Relaxed surfaces of W8Mo2V2O35 (P-1)

Miller indices refer to the conventional cell with roughly a = 3.8 Å, b = 3.9 Å, c = 42.9 Å, alpha = 90.0°, beta = 92.5°, gamma = 89.5°. A slab's termination, or an adsorbate's site, needn't be the most stable one. Unless it was free, the lattice is the bulk crystal's, which may come from another functional.

A (001) slab (4 Mo, 70 O, 4 V and 16 W atoms), relaxed in r2SCAN+rVV10:
94
Lattice="5.4517 0 0 -0.1176 5.4935 0 0 0 55.8672" pbc="T T F"
O 0.542 1.506 6.97
O 4.694 4.28 6.984
O 2.194 5.051 7.799
O 2.993 2.314 7.866
V 1.657 1.182 8.024
V 3.567 3.974 8.031
O 0.942 1.316 9.646
O 4.25 4.189 9.657
O 2.882 2.323 11.155
O 2.266 5.068 11.244
Mo 4.015 3.602 11.439
Mo 1.245 0.852 11.451
O 0.049 2.751 11.656
O 5.097 5.491 11.744
O 1.635 1.347 13.232
O 3.59 3.95 13.241
O 5.315 5.464 14.766
O 5.315 2.718 14.865
W 3.926 4.395 15.048
W 1.246 1.644 15.056
O 2.758 0.083 15.24
O 2.537 2.824 15.34
O 0.977 1.172 16.867
O 4.265 4.08 16.877
O 2.549 2.6 18.436
O 2.618 5.347 18.55
W 1.325 0.896 18.702
W 3.968 3.638 18.69
O 5.227 2.424 18.842
O -0.059 5.177 18.957
O 1.529 1.375 20.518
O 3.689 3.948 20.531
O -0.062 5.395 22.147
O 5.244 2.646 22.264
W 3.934 4.394 22.349
O 2.827 0.152 22.446
W 1.235 1.642 22.364
O 2.47 2.893 22.566
O 1.134 1.171 24.188
O 4.116 4.08 24.201
O 2.479 2.665 25.922
W 1.339 0.894 26.044
W 3.969 3.636 26.029
O 2.689 5.415 26.02
O 5.161 2.351 26.051
O 0.012 5.1 26.151
O 1.293 1.327 27.879
O 3.926 3.964 27.887
O 2.862 0.196 29.662
W 1.222 1.648 29.736
O 2.426 2.944 29.714
W 3.927 4.398 29.724
O -0.025 5.363 29.746
O 5.203 2.612 29.797
O 1.416 1.271 31.574
O 3.821 4.047 31.575
O 5.175 2.371 33.282
O -0.002 5.118 33.278
W 1.341 0.894 33.42
W 3.972 3.639 33.412
O 2.495 2.652 33.553
O 2.674 5.401 33.553
O 4.193 4.016 35.249
O 1.043 1.227 35.254
O 2.804 0.125 36.907
O 2.495 2.868 36.865
W 1.233 1.643 37.085
W 3.929 4.392 37.08
O 5.27 2.673 37.26
O -0.087 5.419 37.298
O 1.582 1.328 38.913
O 3.647 3.993 38.905
O 5.239 2.437 40.533
O -0.071 5.188 40.475
W 1.329 0.892 40.733
W 3.972 3.636 40.731
O 2.604 5.329 40.931
O 2.563 2.584 40.986
O 4.29 4.049 42.546
O 0.95 1.209 42.555
O 2.312 3.11 44.012
O 2.974 0.37 44.068
Mo 1.212 1.813 44.325
Mo 3.957 4.568 44.328
O 5.168 2.638 44.583
O 0.003 5.393 44.642
O 1.699 1.441 46.11
O 3.503 4.101 46.102
V 0.89 1.64 47.686
V 4.295 4.346 47.678
O 4.993 0.518 47.797
O 0.232 3.276 47.83
O 1.943 1.338 48.807
O 3.237 4.043 48.795

A (010) slab (6 Mo, 105 O, 6 V and 24 W atoms), relaxed in r2SCAN+rVV10:
141
Lattice="3.8285 0 0 1.8376 42.7026 0 0 0 26.6236" pbc="T T F"
O 3.728 5.59 7.245
O 3.765 20.295 7.173
O 1.682 26.016 7.18
O 1.751 33.388 7.241
O 5.572 40.842 7.241
O 3.719 13.046 7.253
V 3.75 20.242 8.729
Mo 1.607 26.022 8.842
W 3.67 5.564 8.928
W 3.661 12.983 8.936
W 1.692 33.422 8.925
W 5.514 40.844 8.924
O 3.818 11.045 9.124
O 3.807 18.465 9.061
O 1.871 20.601 9.091
O 1.843 27.965 9.079
O 1.844 35.364 9.141
O 3.829 0.081 9.175
O 3.826 3.63 9.159
O 1.865 5.568 9.22
O 3.822 7.502 9.209
O 1.856 12.984 9.227
O 1.845 24.124 9.164
O 3.693 26.029 9.168
O 1.847 31.494 9.222
O 3.716 33.43 9.216
O 1.842 38.911 9.185
O 3.71 40.848 9.216
O 3.816 14.915 9.261
O 3.783 22.113 9.289
O 1.978 1.858 9.431
O 1.97 9.282 9.44
O 1.975 16.719 9.367
O 3.826 29.72 9.445
O 3.822 37.136 9.432
W 0.2 1.855 9.711
W 4.021 9.284 9.716
Mo 4.079 16.702 9.692
V 1.948 22.437 9.674
W 2.048 29.702 9.714
W 2.044 37.129 9.71
O 3.786 5.533 11.23
O 3.78 12.891 11.232
O 1.766 26.154 11.221
O 1.808 33.481 11.225
O 1.801 40.854 11.227
O 1.917 22.447 11.253
O 0.115 1.863 11.433
O 3.935 9.331 11.439
O 3.976 16.789 11.388
O 3.802 20.116 11.367
O 1.959 29.619 11.437
O 1.958 37.103 11.432
V 3.759 20.217 12.946
Mo 1.642 26.039 12.922
W 3.688 5.559 12.962
W 3.682 12.973 12.963
W 1.71 33.429 12.957
W 5.532 40.845 12.96
O 1.909 5.559 13.192
O 1.903 12.978 13.193
O 3.882 14.839 13.209
O 1.912 24.189 13.185
O 3.743 26.015 13.188
O 1.907 31.566 13.238
O 3.759 33.427 13.187
O 3.752 40.844 13.19
O 0.062 -0.004 13.312
O 3.887 3.707 13.332
O 3.883 7.418 13.273
O 1.942 20.572 13.28
O 3.847 22.124 13.344
O 1.902 38.988 13.292
O 2.037 1.851 13.434
O 2.03 9.269 13.437
O 3.882 11.129 13.386
O 2.046 16.68 13.435
O 3.877 18.507 13.438
O 1.908 27.856 13.415
O 3.886 29.718 13.431
O 1.906 35.278 13.351
O 3.881 37.136 13.432
W 0.258 1.851 13.664
W 4.08 9.267 13.667
Mo 4.147 16.656 13.701
V 2.03 22.479 13.678
W 2.107 29.722 13.661
W 2.102 37.136 13.661
O 3.831 5.592 15.191
O 3.831 13.076 15.187
O 1.813 25.906 15.235
O 1.855 33.365 15.185
O 1.846 40.833 15.191
O 1.987 22.579 15.256
O 0.159 1.841 15.396
O 3.981 9.214 15.398
O 4.024 16.542 15.403
O 3.873 20.248 15.371
O 2.01 29.805 15.392
O 2.003 37.163 15.394
W 3.745 5.566 16.914
W 3.742 12.993 16.909
V 3.841 20.258 16.95
Mo 1.71 25.994 16.931
W 1.768 33.412 16.907
W 1.761 40.84 16.913
O 1.967 5.559 17.192
O 1.963 12.975 17.179
O 3.819 33.413 17.183
O 3.811 40.837 17.193
O 2.007 20.582 17.335
O 3.814 25.976 17.256
O 2.08 1.848 17.407
O 3.947 3.784 17.439
O 2.073 9.266 17.408
O 3.942 11.202 17.402
O 1.973 27.781 17.363
O 3.933 29.711 17.397
O 1.967 35.193 17.414
O 3.924 37.127 17.404
O 1.96 42.615 17.448
O 3.945 7.331 17.482
O 3.947 14.73 17.545
O 2.096 16.666 17.456
O 3.944 18.571 17.46
O 3.918 22.095 17.533
O 1.972 31.65 17.5
O 1.963 39.065 17.465
O 1.982 24.23 17.563
W 0.275 1.852 17.699
W 4.097 9.274 17.699
W 2.129 29.713 17.688
W 2.119 37.131 17.695
Mo 4.182 16.673 17.782
V 2.039 22.454 17.895
O 0.217 1.853 19.383
O 4.039 9.307 19.382
O 4.107 16.68 19.443
O 2.07 29.65 19.371
O 2.061 37.106 19.378
O 2.024 22.401 19.451

A (01-2) slab (6 Mo, 105 O, 6 V and 24 W atoms), relaxed in r2SCAN+rVV10 with the first 75 atoms held:
141
Lattice="3.8285 0 0 1.7761 43.4167 0 0 0 29.7624" pbc="T T F"
W 3.636 4.817 11.776
O 3.657 25.59 11.79
O 1.868 4.782 11.967
O 1.917 36.87 12.017
O 3.969 16.026 12.187
O 1.834 27.405 12.198
O 3.859 6.594 12.375
O 3.829 29.215 12.606
O 1.727 40.544 12.558
O 2.022 8.405 12.783
O 3.788 19.541 12.759
W 2.061 29.18 12.797
O 1.837 31.054 12.87
W 1.614 32.927 12.941
W 4.083 8.37 12.974
O 3.86 10.244 13.046
W 3.636 12.117 13.118
O 3.675 32.892 13.133
O 1.909 21.756 13.156
O 1.868 12.083 13.31
O 0.141 0.753 13.358
O 1.837 34.704 13.54
O 3.863 13.892 13.718
O 1.728 25.271 13.728
O 3.78 4.427 13.898
O 3.828 36.515 13.948
O 2.04 15.707 14.125
W 2.061 36.48 14.139
O 1.838 38.354 14.211
Mo 4.148 15.646 14.349
V 3.725 19.271 14.322
W 5.443 40.227 14.282
O 3.858 17.509 14.382
O 1.949 28.865 14.523
O 3.675 40.192 14.473
O 3.97 8.053 14.699
O 1.914 19.529 14.691
O 1.838 42.004 14.881
O 3.814 21.061 15.071
O 1.758 32.537 15.064
O 3.779 11.726 15.239
O 2.052 0.399 15.289
V 2.003 21.32 15.441
O 1.869 23.082 15.38
Mo 1.58 24.945 15.413
W 0.285 0.364 15.48
O 3.89 2.237 15.552
W 3.667 4.111 15.623
O 3.688 24.884 15.637
O 1.899 4.075 15.814
O 1.948 36.164 15.864
O 3.999 15.319 16.034
O 1.865 26.699 16.045
O 3.89 5.887 16.222
O 1.758 39.837 16.404
O 3.86 28.508 16.453
O 2.053 7.699 16.63
O 3.819 18.834 16.606
W 2.092 28.473 16.644
O 1.868 30.347 16.717
W 4.113 7.664 16.821
W 1.645 32.221 16.788
O 3.891 9.537 16.893
W 3.667 11.411 16.965
O 1.94 21.05 17.003
O 3.706 32.185 16.98
O 0.172 0.047 17.205
O 1.899 11.376 17.156
O 1.868 33.997 17.387
O 3.894 13.185 17.564
O 1.759 24.565 17.575
O 3.81 3.721 17.745
O 3.859 35.809 17.795
O 2.07 15 17.972
W 2.091 35.774 17.986
O 1.683 34.395 6.981
O 1.773 29.265 7.939
O 1.822 32.167 8.52
W 1.658 34.016 8.617
O 5.488 41.348 8.565
O 3.807 20.177 8.873
O 3.673 34.003 8.975
W 1.732 30.377 9.208
O 1.826 35.831 9.317
O 3.714 30.674 9.414
O 1.655 26.045 9.838
O 3.747 5.194 10.123
O 1.99 16.029 10.08
O 1.817 39.131 10.099
O 3.822 37.385 10.158
W 5.443 41.049 10.222
O 3.885 18.045 10.417
V 3.816 20.072 10.431
W 2.053 37.32 10.351
Mo 3.947 16.319 10.527
O 3.648 40.991 10.528
O 1.896 20.208 10.765
O 1.869 29.462 10.763
O 1.796 42.877 10.793
O 3.806 21.787 11.105
O 1.718 33.262 11.238
O 2.019 1.119 11.389
O 3.756 12.513 11.447
O 1.844 23.702 11.36
O 3.848 2.89 11.525
Mo 1.571 25.747 11.475
V 1.906 22.043 11.596
W 0.254 1.079 11.671
W 1.646 39.512 18.092
V 3.822 18.548 18.166
O 1.88 37.701 18.238
Mo 4.156 14.843 18.287
O 1.972 28.077 18.315
O 3.884 16.889 18.402
O 3.708 39.471 18.374
O 4.009 7.329 18.524
O 1.921 18.804 18.657
O 3.859 11.129 18.999
O 3.831 20.382 18.997
O 1.879 41.13 18.97
Mo 1.781 24.272 19.236
O 3.855 43.017 19.234
V 1.912 20.519 19.331
O 1.843 22.546 19.345
W 3.674 3.27 19.411
W 2.06 42.959 19.541
O 1.906 3.206 19.604
O 1.981 35.397 19.64
O 0.082 1.46 19.663
O 3.738 24.561 19.683
O 4.073 14.546 19.925
O 2.013 9.917 20.349
O 3.901 4.759 20.445
W 3.996 10.213 20.554
O 2.054 6.587 20.788
O 1.92 20.413 20.89
W 4.07 6.575 21.145
O 3.906 8.424 21.243
O 2.015 42.66 21.198
O 3.955 11.326 21.823
O 4.045 6.196 22.781

A (010) slab (10 Mo, 175 O, 10 V and 40 W atoms), relaxed in r2SCAN+rVV10 with the first 83 atoms held:
235
Lattice="3.8285 0 0 1.8376 42.7026 0 0 0 34.4461" pbc="T T F"
O 2.052 1.852 13.387
O 2.053 9.274 13.39
O 2.07 16.698 13.395
O 3.845 22.135 13.361
O 3.89 29.709 13.378
O 3.89 37.132 13.383
W 0.285 1.852 13.581
W 4.113 9.274 13.584
Mo 4.179 16.678 13.626
W 2.122 29.71 13.573
W 2.122 37.132 13.577
V 2.034 22.456 13.678
O 3.81 5.562 15.204
O 3.81 12.983 15.208
O 1.79 26.033 15.193
O 1.819 33.421 15.197
O 1.819 40.843 15.2
O 0.172 1.851 15.334
O 4.001 9.273 15.338
O 4.03 16.661 15.342
O 3.85 20.221 15.272
O 1.97 22.472 15.263
O 2.01 29.711 15.327
O 2.01 37.131 15.331
V 3.786 20.237 16.857
Mo 1.641 26.015 16.909
W 3.698 5.561 16.958
W 3.698 12.984 16.962
W 1.707 33.419 16.95
W 5.535 40.842 16.954
O 3.75 25.996 17.14
O 3.767 33.419 17.145
O 3.767 40.842 17.148
O 3.921 3.706 17.225
O 1.93 5.561 17.152
O 3.921 7.417 17.227
O 3.921 11.128 17.229
O 1.93 12.984 17.157
O 3.925 14.837 17.232
O 3.92 18.515 17.234
O 1.975 20.558 17.174
O 1.931 24.177 17.212
O 1.926 27.854 17.214
O 1.929 31.564 17.217
O 1.93 35.275 17.219
O 1.93 38.986 17.221
O 1.93 42.697 17.223
O 2.083 1.85 17.298
O 2.083 9.272 17.301
O 2.101 16.696 17.306
O 3.876 22.134 17.272
O 3.921 29.707 17.289
O 3.921 37.13 17.294
W 0.315 1.85 17.492
W 4.144 9.272 17.496
Mo 4.209 16.677 17.537
W 2.153 29.708 17.484
W 2.153 37.13 17.489
V 2.064 22.455 17.589
O 3.841 5.56 19.115
O 3.84 12.981 19.119
O 1.821 26.031 19.104
O 1.85 33.419 19.108
O 1.85 40.841 19.112
O 0.203 1.849 19.246
O 4.032 9.271 19.249
O 3.88 20.219 19.183
O 2.001 22.47 19.174
O 2.041 29.709 19.238
O 2.04 37.13 19.242
O 4.061 16.659 19.254
V 3.817 20.235 20.769
Mo 1.672 26.013 20.82
W 3.729 5.56 20.869
W 3.728 12.982 20.874
W 1.737 33.418 20.862
W 5.566 40.84 20.865
O 1.961 5.56 21.063
O 1.96 12.983 21.068
O 2.006 20.556 21.085
O 3.78 25.994 21.051
O 3.798 33.418 21.056
O 3.798 40.84 21.06
O 3.774 20.297 7.184
O 1.684 26.052 7.178
O 3.725 5.575 7.264
O 3.72 13.015 7.276
O 1.74 33.425 7.25
O 5.565 40.849 7.258
V 3.76 20.253 8.741
Mo 1.602 26.014 8.84
W 3.668 5.565 8.948
W 1.683 33.421 8.934
W 5.508 40.844 8.942
W 3.662 12.99 8.96
O 3.816 18.47 9.068
O 1.876 20.611 9.096
O 1.846 24.118 9.102
O 1.841 27.962 9.105
O 3.828 0.084 9.169
O 3.827 3.632 9.167
O 1.864 5.571 9.238
O 3.826 7.507 9.179
O 3.823 11.054 9.163
O 1.859 12.992 9.25
O 3.823 14.928 9.21
O 3.69 26.028 9.159
O 1.842 31.493 9.161
O 3.707 33.434 9.225
O 1.84 35.367 9.159
O 1.839 38.913 9.166
O 3.704 40.853 9.233
O 1.989 16.724 9.338
O 3.787 22.13 9.277
O 1.984 1.861 9.399
O 1.981 9.283 9.404
O 3.828 29.728 9.398
O 3.824 37.142 9.398
W 0.211 1.855 9.687
W 4.038 9.28 9.691
Mo 4.097 16.702 9.664
V 1.967 22.45 9.662
W 2.054 29.71 9.674
W 2.051 37.133 9.684
O 1.928 22.505 11.239
O 1.765 26.05 11.206
O 1.794 33.431 11.246
O 3.782 5.564 11.256
O 3.78 12.97 11.262
O 3.812 20.184 11.304
O 1.792 40.848 11.252
O 0.126 1.854 11.411
O 3.952 9.287 11.415
O 3.994 16.741 11.365
O 1.964 29.688 11.4
O 1.965 37.128 11.408
V 3.771 20.238 12.889
Mo 1.632 26.015 12.919
W 3.68 5.563 13
W 3.68 12.985 13.006
W 1.692 33.422 12.989
W 5.519 40.844 12.995
O 1.907 5.566 13.213
O 1.906 12.996 13.221
O 1.941 20.579 13.208
O 3.736 25.999 13.165
O 3.746 33.419 13.204
O 3.745 40.844 13.208
O 0.067 0.005 13.283
O 3.895 3.702 13.284
O 3.895 7.428 13.284
O 3.895 11.127 13.295
O 3.898 14.858 13.266
O 3.891 18.521 13.307
O 1.908 24.173 13.258
O 1.906 27.859 13.273
O 1.905 31.557 13.267
O 1.905 35.283 13.282
O 1.904 38.981 13.278
O 1.96 24.17 21.139
O 2.106 1.848 21.238
O 3.947 3.711 21.168
O 3.946 7.408 21.164
O 2.105 9.272 21.243
O 3.946 11.135 21.179
O 3.945 14.833 21.173
O 3.943 18.518 21.189
O 3.909 22.113 21.238
O 1.952 27.834 21.18
O 3.944 29.696 21.225
O 1.956 31.565 21.152
O 1.955 35.263 21.162
O 3.944 37.126 21.233
O 1.956 38.99 21.162
O 1.955 42.687 21.163
O 2.115 16.693 21.281
W 2.17 29.706 21.44
W 2.17 37.129 21.447
W 0.332 1.848 21.451
W 4.159 9.27 21.457
Mo 4.218 16.677 21.528
V 2.08 22.454 21.558
O 3.886 5.564 23.038
O 3.887 13.003 23.046
O 1.898 33.404 23.031
O 1.896 40.838 23.035
O 2.039 22.508 23.142
O 1.857 25.951 23.082
O 0.23 1.844 23.195
O 4.057 9.261 23.2
O 4.086 16.642 23.24
O 3.923 20.186 23.207
O 2.071 29.721 23.184
O 2.068 37.128 23.19
W 3.8 5.559 24.763
W 3.797 12.981 24.772
V 3.884 20.241 24.784
Mo 1.754 25.989 24.782
W 1.813 33.412 24.755
W 1.811 40.837 24.759
O 2.027 5.55 25.048
O 2.023 12.964 25.048
O 3.87 33.409 25.042
O 3.867 40.831 25.047
O 3.861 25.968 25.108
O 2.147 1.839 25.214
O 2.143 9.258 25.221
O 2.064 20.562 25.169
O 2.027 27.764 25.236
O 3.992 29.7 25.197
O 3.987 37.121 25.208
O 0.183 3.779 25.28
O 4.011 7.325 25.288
O 4.008 11.199 25.285
O 4.01 14.73 25.341
O 2.161 16.664 25.287
O 4.005 18.574 25.344
O 3.974 22.081 25.35
O 2.027 31.638 25.284
O 2.025 35.185 25.267
O 2.024 39.06 25.279
O 2.022 42.607 25.277
O 2.034 24.222 25.378
W 0.343 1.848 25.504
W 4.168 9.271 25.512
W 2.189 29.701 25.486
W 2.183 37.126 25.498
Mo 4.249 16.677 25.606
V 2.091 22.439 25.705
O 0.285 1.843 27.188
O 4.111 9.267 27.196
O 2.131 29.677 27.17
O 2.126 37.117 27.182
O 4.167 16.64 27.268
O 2.077 22.395 27.262
